In2SnS (R-3m)

This crystal was modelled from Sc2SiS (R-3m; itself a constructed crystal) by replacing Sc by In, then replacing Si by Sn.

Our DFT code relaxed the cell in r2SCAN, with our DFT code's soft PAW datasets, plane waves to 500 eV, Gaussian smearing of 0.1 eV. A copy was also relaxed with the hybrid HSE06 (our DFT code) and PBEsol (our DFT code).

Computing times, on virtual CPUs of a shared AMD EPYC server
Method | k-points | One run
r2SCAN (our DFT code) | 11×11×11 | 58 s on 1 CPU
r2SCAN (VASP) | 11×11×11 | not given
PBEsol (our DFT code) | 11×11×11 | 35 s on 1 CPU
r2SCAN+SOC (our DFT code) | 11×11×11 | 72 s on 1 CPU
HSE06 (our DFT code) | 9×9×9 | 32 s on 6 CPUs
HSE03 (our DFT code) | 9×9×9 | 32 s on 6 CPUs
RPA@r2SCAN (VASP) | n/a | not given
One run is the wall time to compute the 4-atom cell from scratch, at fixed geometry with those k-points, plus any analysis of its bands, orbitals and charges, which differs between methods. The RPA's time for a cell covers about twenty starts of its program, on the primitive cell and several k-meshes, which count as one run.

The formation energy's elemental references include the S8 molecule. HSE06 tends to make a metal's bands too wide and its moments too large, so a GGA is often nearer to measurement. The density of states is a broadened average over interpolated bands, and can be 20% or more from the value at the Fermi level itself.

The crystal is trigonal (R-3m). Its primitive cell in extended XYZ format, in Å:
4
Lattice="3.9422 0 0 -1.9711 -3.414 0 0 2.276 -7.5174" pbc="T T T"
Sn 0 0 0
S 1.971 1.138 -3.759
In 1.971 -1.138 -2.073
In 0 0 -5.444

At 0 K, r2SCAN finds no imaginary vibration at the zone centre, though HSE06 finds almost no stiffness against one strain. The RPA's numerical error is about 5 meV per atom in a crystal with a clear gap and 15 in one without, or at times three times that, so it doesn't resolve smaller differences. In RPA@r2SCAN (VASP), at the r2SCAN geometry, this crystal's formation energy from the elements is −0.217 eV/atom.

Property | r2SCAN | HSE06 | PBEsol
Formation energy (eV/atom) | −0.213 | −0.136 | −0.194
Volume per atom (Å³) | 25.29 | 25.26 | 24.62
Bulk modulus (GPa) | n/a | n/a | 51
Density of states at E_F (states/eV per atom) | 0.41 | 0.38 | 0.43
Shear modulus (GPa) | n/a | n/a | 10
Debye temperature from elasticity (K) | n/a | n/a | 141

It has no band gap in r2SCAN, and the states at the Fermi level are mainly Sn p, In p and In s. It has none in HSE06 or HSE03 either. r2SCAN-L in the program VASP has no result, as it failed a test of convergence.